Relaxed structures from a DFT study of the reaction Ru(dmbd)(CO)3* → Ru(CO)3* + dmbd* on Ru(0001) precovered with 10.1 H per nm²

They can include metastable forms and reference structures, such as a clean host or a free molecule. Learned potentials proposed many of the starting structures, and made any amorphous part.

A slab (H16Ru100), relaxed in rev-vdW-DF2 with the first 50 atoms held:
116
Lattice="13.5531 0 0 -6.7765 11.7373 0 0 0 25" pbc="T T F"
Ru 0 1.565 6
Ru 2.711 1.565 6
Ru 5.421 1.565 6
Ru 8.132 1.565 6
Ru 10.842 1.565 6
Ru -1.355 3.912 6
Ru 1.355 3.912 6
Ru 4.066 3.912 6
Ru 6.777 3.912 6
Ru 9.487 3.912 6
Ru -2.711 6.26 6
Ru 0 6.26 6
Ru 2.711 6.26 6
Ru 5.421 6.26 6
Ru 8.132 6.26 6
Ru -4.066 8.607 6
Ru -1.355 8.607 6
Ru 1.355 8.607 6
Ru 4.066 8.607 6
Ru 6.776 8.607 6
Ru -5.421 10.955 6
Ru -2.711 10.955 6
Ru 0 10.955 6
Ru 2.711 10.955 6
Ru 5.421 10.955 6
Ru 1.355 0.782 8.138
Ru 4.066 0.782 8.138
Ru 6.777 0.782 8.138
Ru 9.487 0.782 8.138
Ru 12.198 0.782 8.138
Ru 0 3.13 8.138
Ru 2.711 3.13 8.138
Ru 5.421 3.13 8.138
Ru 8.132 3.13 8.138
Ru 10.843 3.13 8.138
Ru -1.355 5.477 8.138
Ru 1.355 5.477 8.138
Ru 4.066 5.477 8.138
Ru 6.777 5.477 8.138
Ru 9.487 5.477 8.138
Ru -2.711 7.825 8.138
Ru 0 7.825 8.138
Ru 2.711 7.825 8.138
Ru 5.421 7.825 8.138
Ru 8.132 7.825 8.138
Ru -4.066 10.172 8.138
Ru -1.355 10.172 8.138
Ru 1.355 10.172 8.138
Ru 4.066 10.172 8.138
Ru 6.777 10.172 8.138
Ru 0.002 1.562 10.268
Ru 2.713 1.566 10.256
Ru 5.419 1.564 10.269
Ru 8.131 1.565 10.268
Ru 10.845 1.564 10.271
Ru -1.353 3.915 10.264
Ru 1.355 3.913 10.262
Ru 4.067 3.913 10.259
Ru 6.775 3.914 10.265
Ru 9.486 3.913 10.258
Ru -2.717 6.263 10.261
Ru -0.003 6.263 10.272
Ru 2.712 6.258 10.264
Ru 5.425 6.257 10.261
Ru 8.138 6.262 10.261
Ru -4.064 8.606 10.271
Ru -1.36 8.605 10.251
Ru 1.355 8.606 10.264
Ru 4.071 8.606 10.267
Ru 6.782 8.603 10.257
Ru -5.416 10.952 10.256
Ru -2.708 10.951 10.266
Ru -0.001 10.955 10.264
Ru 2.712 10.955 10.272
Ru 5.425 10.953 10.269
Ru -1.388 5.498 12.345
Ru 6.813 5.498 12.346
Ru 9.488 5.481 12.323
Ru -2.711 7.823 12.323
Ru -0.03 7.848 12.342
Ru 8.143 7.816 12.326
Ru -1.363 10.141 12.341
Ru -4.062 10.164 12.328
Ru 4.043 0.75 12.368
Ru 1.377 0.753 12.364
Ru 6.778 0.759 12.391
Ru 9.492 0.781 12.393
Ru 12.198 0.779 12.393
Ru -0.021 3.14 12.393
Ru 2.711 3.11 12.386
Ru 5.445 3.139 12.392
Ru 8.145 3.159 12.361
Ru 10.829 3.161 12.363
Ru 1.334 5.488 12.394
Ru 4.085 5.49 12.39
Ru 2.692 7.838 12.392
Ru 5.456 7.82 12.363
Ru 1.337 10.161 12.362
Ru 4.072 10.173 12.392
Ru 6.814 10.15 12.363
H 10.846 0 13.442
H 1.368 2.337 13.411
H 4.054 2.337 13.41
H -1.358 2.373 13.426
H 6.775 2.366 13.419
H 9.486 2.404 13.428
H -0.026 4.71 13.426
H 2.711 4.694 13.403
H 5.442 4.71 13.422
H 4.08 7.036 13.415
H 1.328 7.052 13.423
H 2.693 9.375 13.433
H 5.474 9.364 13.421
H -6.727 11.709 13.42
H -1.39 11.697 13.418
H 1.334 11.727 13.434
